Relaxed surfaces of ZrTiC2 (R-3m)

Miller indices refer to the conventional cell with roughly a = 3.2 Å, c = 15.7 Å. A slab's termination, or an adsorbate's site, needn't be the most stable one. Unless it was free, the lattice is the bulk crystal's, which may come from another functional.

A (10-14) slab (8 C, 4 Ti and 4 Zr atoms), relaxed in r2SCAN:
16
Lattice="3.209 0 0 0 6.3947 0 0 0 21.8896" pbc="T T F"
C 0 3.252 7.519
Zr 1.604 1.559 7.566
C 0 6.293 7.587
Ti 1.604 4.793 7.702
C 1.604 1.508 9.831
Zr 0 3.161 9.825
C 1.604 4.843 9.778
Ti 0 6.386 9.828
C 0 0.056 12.059
Ti 1.604 1.572 12.061
C 0 3.115 12.111
Zr 1.604 4.798 12.065
Ti 0 3.166 14.188
Zr 0 0.004 14.323
C 1.604 1.665 14.303
C 1.604 4.706 14.371

A (10-14) slab with H added as an adsorbate (16 C, 1 H, 8 Ti and 8 Zr atoms), relaxed in r2SCAN with the first 16 atoms held:
33
Lattice="-6.4179 0 0 -3.209 -6.3947 0 0 0 21.8896" pbc="T T F"
Zr -8.022 -4.835 6.316
Zr -4.813 -4.835 6.316
C -6.418 -3.142 6.269
C -3.209 -3.142 6.269
C -6.418 -0.102 6.337
C -3.209 -0.102 6.337
Ti -4.813 -1.602 6.452
Ti -1.604 -1.602 6.452
C -4.813 -1.551 8.528
C -1.604 -1.551 8.528
C -8.022 -4.887 8.581
C -4.813 -4.887 8.581
Zr -6.418 -3.234 8.575
Zr -3.209 -3.234 8.575
Ti -6.418 -0.009 8.578
Ti -3.209 -0.009 8.578
C -6.413 -6.34 10.822
C -3.214 -6.34 10.822
Ti -8.022 -4.818 10.797
Ti -4.813 -4.832 10.786
Zr -4.813 -1.596 10.803
Zr -1.604 -1.602 10.826
C -6.42 -3.278 10.871
C -3.207 -3.278 10.871
Ti -6.372 -3.251 12.919
Ti -3.255 -3.251 12.919
Zr -9.601 -6.359 13.053
Zr -6.444 -6.359 13.053
C -8.022 -4.744 13.058
C -4.813 -4.727 13.061
C -4.813 -1.697 13.12
C -1.604 -1.698 13.166
H -1.604 -1.683 14.287

A (10-14) slab with N added as an adsorbate (16 C, 1 N, 8 Ti and 8 Zr atoms), relaxed in r2SCAN with the first 16 atoms held:
33
Lattice="-6.4179 0 0 -3.209 -6.3947 0 0 0 21.8896" pbc="T T F"
Zr -8.022 -4.835 6.316
Zr -4.813 -4.835 6.316
C -6.418 -3.142 6.269
C -3.209 -3.142 6.269
C -6.418 -0.102 6.337
C -3.209 -0.102 6.337
Ti -4.813 -1.602 6.452
Ti -1.604 -1.602 6.452
C -4.813 -1.551 8.528
C -1.604 -1.551 8.528
C -8.022 -4.887 8.581
C -4.813 -4.887 8.581
Zr -6.418 -3.234 8.575
Zr -3.209 -3.234 8.575
Ti -6.418 -0.009 8.578
Ti -3.209 -0.009 8.578
C -6.424 -6.336 10.804
C -3.203 -6.336 10.803
Ti -8.022 -4.839 10.799
Ti -4.813 -4.844 10.786
Zr -4.813 -1.587 10.804
Zr -1.604 -1.605 10.833
C -6.42 -3.28 10.868
C -3.207 -3.28 10.868
Ti -6.33 -3.273 12.914
Ti -3.297 -3.273 12.914
C -4.813 -4.684 12.977
Zr -9.595 -6.344 13.094
Zr -6.45 -6.344 13.094
C -8.022 -4.738 13.109
C -4.814 -1.698 13.096
C -1.605 -1.715 13.154
N -1.604 -1.147 14.283

A (10-14) slab (16 C, 8 Ti and 8 Zr atoms), relaxed in HSE06+D4 with the first 16 atoms held:
32
Lattice="-6.4179 0 0 -3.209 -6.3947 0 0 0 21.8896" pbc="T T F"
Zr -8.022 -4.835 6.316
Zr -4.813 -4.835 6.316
C -6.418 -3.142 6.269
C -3.209 -3.142 6.269
C -6.418 -0.102 6.337
C -3.209 -0.102 6.337
Ti -4.813 -1.602 6.452
Ti -1.604 -1.602 6.452
C -4.813 -1.551 8.528
C -1.604 -1.551 8.528
C -8.022 -4.887 8.581
C -4.813 -4.887 8.581
Zr -6.418 -3.234 8.575
Zr -3.209 -3.234 8.575
Ti -6.418 -0.009 8.578
Ti -3.209 -0.009 8.578
C -6.418 -6.339 10.772
C -3.209 -6.339 10.772
Ti -8.022 -4.823 10.776
Ti -4.813 -4.823 10.776
C -6.418 -3.28 10.831
C -3.209 -3.28 10.831
Zr -4.813 -1.598 10.783
Zr -1.604 -1.598 10.783
Ti -6.418 -3.23 12.883
Ti -3.209 -3.23 12.883
Zr -6.418 -6.391 13.013
Zr -3.209 -6.391 13.013
C -8.022 -4.729 12.988
C -4.813 -4.729 12.988
C -4.813 -1.691 13.064
C -1.604 -1.691 13.064

A (10-14) slab with N added as an adsorbate (16 C, 1 N, 8 Ti and 8 Zr atoms), relaxed in HSE06+D4 with the first 16 atoms held:
33
Lattice="-6.4179 0 0 -3.209 -6.3947 0 0 0 21.8896" pbc="T T F"
Zr -8.022 -4.835 6.316
Zr -4.813 -4.835 6.316
C -6.418 -3.142 6.269
C -3.209 -3.142 6.269
C -6.418 -0.102 6.337
C -3.209 -0.102 6.337
Ti -4.813 -1.602 6.452
Ti -1.604 -1.602 6.452
C -4.813 -1.551 8.528
C -1.604 -1.551 8.528
C -8.022 -4.887 8.581
C -4.813 -4.887 8.581
Zr -6.418 -3.234 8.575
Zr -3.209 -3.234 8.575
Ti -6.418 -0.009 8.578
Ti -3.209 -0.009 8.578
Ti -4.813 -4.851 10.75
C -6.423 -6.337 10.765
C -3.204 -6.337 10.765
Ti -8.022 -4.837 10.762
C -6.421 -3.279 10.837
C -3.206 -3.279 10.837
Zr -4.813 -1.587 10.771
Zr -1.604 -1.607 10.807
C -4.813 -4.676 12.912
Ti -6.319 -3.279 12.854
Ti -3.308 -3.279 12.854
Zr -9.586 -6.347 13.032
Zr -6.459 -6.347 13.032
C -8.022 -4.73 13.044
C -4.813 -1.702 13.041
C -1.604 -1.692 13.114
N -1.604 -1.077 14.21
